Relaxed structures: Pm-3m FeCo(110) on Pnma BaH2(100)

6 cells of FeCo(110) on 2 of BaH2(100), with [1-10] along [001]; the film is strained by −2.1% and −2.7% in the plane and +2.7% along its normal. The learned potential PET-MAD placed the film on the substrate, for up to three pairs of terminations. DFT then relaxed up to 6 Å on each side of the interface, with the rest of the substrate held and the rest of the film rigid, and the same atoms of each slab alone.

The strained slab of Pm-3m FeCo(110) alone (36 Co and 36 Fe atoms), relaxed in r2SCAN+rVV10:
72
Lattice="0 7.8268 0 -8.2546 0 0 0 0 24" pbc="T T F"
Fe -7.243 2.867 6.918
Fe -4.492 2.867 6.918
Fe -1.74 2.867 6.918
Fe -7.243 6.781 6.918
Fe -4.492 6.781 6.918
Fe -1.74 6.781 6.918
Co -5.867 0.911 7.059
Co -3.116 0.911 7.059
Co -0.364 0.911 7.059
Co -5.867 4.824 7.059
Co -3.116 4.824 7.059
Co -0.364 4.824 7.059
Fe -7.243 0.91 8.967
Fe -4.492 0.91 8.967
Fe -1.74 0.91 8.967
Co -5.867 2.867 8.982
Co -3.116 2.867 8.982
Co -0.364 2.867 8.982
Fe -7.243 4.824 8.967
Fe -4.492 4.824 8.967
Fe -1.74 4.824 8.967
Co -5.867 6.781 8.982
Co -3.116 6.781 8.982
Co -0.364 6.781 8.982
Co -5.867 0.91 11.009
Co -3.116 0.91 11.009
Co -0.364 0.91 11.009
Fe -7.243 2.867 11.004
Fe -4.492 2.867 11.004
Fe -1.74 2.867 11.004
Co -5.867 4.824 11.009
Co -3.116 4.824 11.009
Co -0.364 4.824 11.009
Fe -7.243 6.78 11.004
Fe -4.492 6.78 11.004
Fe -1.74 6.78 11.004
Fe -7.243 0.91 13.026
Fe -4.492 0.91 13.026
Fe -1.74 0.91 13.026
Co -5.867 2.867 13.026
Co -3.116 2.867 13.026
Co -0.364 2.867 13.026
Fe -7.243 4.824 13.026
Fe -4.492 4.824 13.026
Fe -1.74 4.824 13.026
Co -5.867 6.78 13.026
Co -3.116 6.78 13.026
Co -0.364 6.78 13.026
Co -5.867 0.91 15.079
Co -3.116 0.91 15.079
Co -0.364 0.91 15.079
Fe -7.243 2.867 15.079
Fe -4.492 2.867 15.079
Fe -1.74 2.867 15.079
Co -5.867 4.824 15.079
Co -3.116 4.824 15.079
Co -0.364 4.824 15.079
Fe -7.243 6.78 15.079
Fe -4.492 6.78 15.079
Fe -1.74 6.78 15.079
Fe -7.243 0.91 17.133
Fe -4.492 0.91 17.133
Fe -1.74 0.91 17.133
Co -5.867 2.867 17.133
Co -3.116 2.867 17.133
Co -0.364 2.867 17.133
Fe -7.243 4.824 17.133
Fe -4.492 4.824 17.133
Fe -1.74 4.824 17.133
Co -5.867 6.78 17.133
Co -3.116 6.78 17.133
Co -0.364 6.78 17.133
